Relaxed point defects in BaLaZnSi2Au (P3m1)

Each is one defect in a periodic cell, named by the atoms that it adds and removes. Nearby atoms may have rearranged, and its site needn't be the most stable one. Unless it was free, the lattice is the bulk crystal's, which may come from another functional.

One Ba vacancy (Au9Ba8La9Si18Zn9), relaxed in r2SCAN:
53
Lattice="6.5258 -3.7677 -9.1655 0 7.5354 -9.1655 0 0 27.4964" pbc="T T T"
Si 4.347 2.51 -11.63
Zn 4.35 2.512 -6.611
La 4.359 0.008 -4.475
La 2.186 3.771 -4.475
Si 2.178 -1.257 -2.625
Si 0 2.515 -2.625
Si 4.356 2.515 -2.462
Au 4.341 -2.507 -2.369
Au 2.148 1.24 -2.427
Au 0 5.013 -2.369
Ba 4.233 0.005 -0.003
Ba 2.121 3.663 -0.003
Si 4.344 -2.508 2.522
Si 0 5.016 2.522
Zn 2.134 -1.232 2.588
Si 2.182 1.26 2.638
Zn 0 2.464 2.588
Zn 4.345 2.508 2.63
La 0 0 4.704
La 4.353 -0.011 4.69
La 2.167 3.776 4.69
Si 4.348 2.51 6.54
Si 2.178 -1.258 6.701
Si 0 2.515 6.701
Au 4.346 -2.509 6.823
Au 2.184 1.261 6.796
Au 0 5.019 6.823
Ba 0 0 9.168
Ba 4.414 0.099 9.162
Ba 2.293 3.773 9.162
Si 4.337 -2.504 11.673
Zn 2.176 -1.256 11.719
Si 2.182 1.26 11.688
Zn 0 2.512 11.719
Si 0 5.007 11.673
Zn 4.392 2.536 11.753
La 0 0 13.876
La 4.34 0.003 13.856
La 2.172 3.757 13.856
Au 4.378 -2.527 15.903
Si 2.17 -1.253 15.869
Si 0 2.506 15.869
Au 0 5.055 15.903
Au 2.179 1.258 15.989
Ba 4.405 -0.104 18.328
Ba 2.112 3.867 18.328
Ba 0 0 18.379
Si 2.189 1.264 20.839
Si 4.344 -2.508 20.969
Zn 2.181 -1.259 20.961
Zn 0 2.519 20.961
Si 0 5.016 20.969
La 0 0 23.009

One La vacancy (Au9Ba9La8Si18Zn9), relaxed in r2SCAN:
53
Lattice="6.5258 -3.7677 -9.1655 0 7.5354 -9.1655 0 0 27.4964" pbc="T T T"
Si 4.366 2.521 -11.642
Ba 4.387 0.002 -9.166
Ba 2.195 3.798 -9.166
Zn 4.351 2.512 -6.545
La 4.365 -0.042 -4.489
La 2.146 3.801 -4.489
Si 2.162 -1.248 -2.55
Si 0 2.497 -2.55
Si 4.342 2.507 -2.54
Au 4.391 -2.535 -2.396
Au 2.174 1.255 -2.419
Au 0 5.07 -2.396
Ba 0 0 0.001
Ba 4.334 -0.033 0
Ba 2.139 3.77 0
Si 2.212 1.277 2.426
Zn 4.346 2.509 2.522
Si 4.335 -2.503 2.57
Zn 2.067 -1.194 2.637
Zn 0 2.387 2.637
Si 0 5.006 2.57
La 4.307 0.009 4.677
La 2.161 3.726 4.677
Si 4.364 2.519 6.616
Si 2.16 -1.247 6.689
Si 0 2.494 6.689
Au 4.347 -2.51 6.789
Au 2.135 1.233 6.769
Au 0 5.019 6.789
Ba 0 0 9.162
Ba 4.33 0.03 9.165
Ba 2.191 3.735 9.165
Si 4.351 -2.512 11.689
Si 2.191 1.265 11.735
Si 0 5.025 11.689
Zn 2.175 -1.256 11.786
Zn 0 2.511 11.786
Zn 4.459 2.574 11.802
La 0 0 13.842
La 4.38 0.033 13.842
La 2.219 3.776 13.842
Si 2.183 -1.261 15.791
Si 0 2.521 15.791
Au 4.352 -2.512 15.912
Au 0 5.025 15.912
Au 2.179 1.258 15.955
Ba 0 0 18.294
Si 4.314 -2.491 20.757
Si 0 4.981 20.757
Zn 2.18 -1.258 20.853
Si 2.174 1.255 20.855
Zn 0 2.517 20.853
La 0 0 22.933

One Au vacancy (Au8Ba9La9Si18Zn9), relaxed in r2SCAN:
53
Lattice="6.5258 -3.7677 -9.1655 0 7.5354 -9.1655 0 0 27.4964" pbc="T T T"
Si 4.343 2.507 -11.697
Au 6.519 1.252 -11.558
Au 4.344 5.02 -11.558
Zn 6.524 -1.255 -6.573
Zn 4.363 2.519 -6.599
Zn 2.175 6.278 -6.573
La 4.336 0.008 -4.516
La 2.175 3.751 -4.516
La 6.524 3.766 -4.475
Si 2.175 -1.244 -2.51
Si 6.452 -1.213 -2.496
Si 0.01 2.506 -2.51
Si 4.34 2.506 -2.51
Si 2.175 6.194 -2.496
Au 2.175 1.256 -2.387
Ba 0 0 -0.001
Ba 4.351 0 -0.001
Ba 2.175 3.768 -0.001
Si 4.35 -2.506 2.52
Si 6.521 1.254 2.52
Si 0.005 5.02 2.52
Si 4.346 5.02 2.52
Zn 6.51 -1.247 2.61
Si 2.175 1.256 2.587
Zn 4.352 2.513 2.592
Zn 2.175 6.261 2.61
La 0.063 0.036 4.763
La 4.288 0.036 4.763
La 2.175 3.695 4.763
Si 4.425 2.555 6.669
Au 4.357 -2.516 6.773
Au 0 5.032 6.773
Ba 0.05 0.029 9.116
Ba 4.3 0.029 9.116
Ba 2.175 3.71 9.116
Zn 6.513 -1.249 11.732
Si 2.175 1.256 11.681
Zn 2.175 6.265 11.732
Zn 4.367 2.521 11.775
La 4.353 -0.001 13.856
La 2.175 3.77 13.856
Si 2.175 -1.247 15.8
Si 0.008 2.507 15.8
Au 4.351 -2.504 15.938
Au 2.175 1.256 15.93
Au 0.007 5.02 15.938
Ba 0.003 0.002 18.312
Ba 4.348 0.002 18.312
Ba 2.175 3.765 18.312
Si 2.175 1.256 20.841
Si 4.356 -2.514 20.851
Si 0.001 5.029 20.851
La 0.014 0.008 22.981

One Zn vacancy (Au9Ba9La9Si18Zn8), relaxed in r2SCAN:
53
Lattice="6.5258 -3.7677 -9.1655 0 7.5354 -9.1655 0 0 27.4964" pbc="T T T"
Si 4.368 2.51 -11.685
Ba 2.187 3.775 -9.18
Ba 4.418 -0.039 -9.077
Zn 4.369 2.552 -6.587
Si 4.349 5.023 -6.632
La 4.433 -0.047 -4.626
La 2.169 3.764 -4.489
Si 2.183 -1.24 -2.52
Si 0 2.512 -2.469
Si 4.341 2.497 -2.52
Si 2.158 6.278 -2.52
Au 4.355 -2.509 -2.42
Au 2.19 1.248 -2.402
Au 0 5.04 -2.402
Au 4.331 5.012 -2.369
Ba 4.354 -0.002 -0.013
Ba 0 0.078 0.088
Ba 2.108 3.729 0.088
Si 4.346 5.021 2.521
Zn 2.219 -1.26 2.579
Si 2.263 1.205 2.568
Zn 4.376 2.476 2.579
Si 0 5.125 2.568
La 0 0.095 4.54
La 2.093 3.72 4.54
La 4.366 -0.009 4.69
Si 0 2.512 6.646
Si 4.343 2.528 6.646
Si 2.185 6.265 6.646
Au 2.17 1.259 6.746
Au 0 5.018 6.746
Au 4.336 5.015 6.763
Ba 0 0.004 9.152
Ba 4.338 0.007 9.151
Ba 2.172 3.766 9.152
Ba 0 7.521 9.151
Zn 2.157 -1.216 11.744
Si 2.177 1.255 11.698
Zn 0 2.512 11.728
Zn 4.306 2.508 11.744
Si 0 5.025 11.698
Si 4.263 4.973 11.733
Zn 2.15 6.243 11.744
La 4.357 -0.003 13.842
La 0 0.018 13.855
La 2.159 3.759 13.855
Si 0 2.512 15.852
Au 2.195 1.245 15.962
Au 0 5.046 15.962
Si 2.18 1.253 20.852
Zn 0 2.512 20.891
Si 0 5.029 20.852
La 0 0.007 23.008

One Si vacancy (Au9Ba9La9Si17Zn9), relaxed in r2SCAN:
53
Lattice="6.5258 -3.7677 -9.1655 0 7.5354 -9.1655 0 0 27.4964" pbc="T T T"
Si 4.37 2.464 -11.686
Au 4.227 4.952 -11.571
Ba 4.364 -0.008 -9.161
Zn 4.358 2.505 -6.587
La 4.351 0 -4.455
La 2.167 3.763 -4.52
Si 2.144 -1.215 -2.52
Si 0 2.512 -2.513
Si 4.3 2.519 -2.52
Si 2.156 6.232 -2.52
Au 2.153 1.269 -2.396
Au 0 4.998 -2.396
Ba 0 0.016 0.005
Ba 4.352 -0.001 -0.049
Ba 2.161 3.76 0.005
Si 4.351 -2.512 2.483
Si 2.173 1.257 2.533
Si 0 5.021 2.533
Si 4.342 5.019 2.527
Zn 2.173 -1.246 2.579
Zn 0 2.512 2.645
Zn 4.341 2.509 2.579
Zn 2.168 6.273 2.579
La 4.379 -0.016 4.638
La 0 0 4.71
La 2.175 3.768 4.71
Si 4.382 2.552 6.645
Au 4.353 -2.51 6.765
Au 2.299 1.185 6.76
Au 0 5.166 6.76
Ba 0 0.002 9.116
Ba 2.174 3.767 9.116
Ba 4.363 -0.007 9.169
Si 2.175 1.256 11.649
Si 0 5.023 11.649
Zn 0 2.512 11.704
Zn 4.353 2.521 11.744
La 0 0.033 13.803
La 4.359 -0.005 13.811
La 2.147 3.751 13.803
Si 2.226 -1.249 15.81
Si 0 2.512 15.774
Au 4.373 -2.499 15.935
Au 2.173 1.257 15.93
Au 0 5.021 15.93
Ba 0 0.014 18.334
Ba 2.163 3.761 18.334
Si 4.352 -2.511 20.864
Zn 2.185 -1.259 20.91
Si 2.184 1.251 20.858
Zn 0 2.512 20.906
Si 0 5.033 20.858
La 0 0.01 22.976
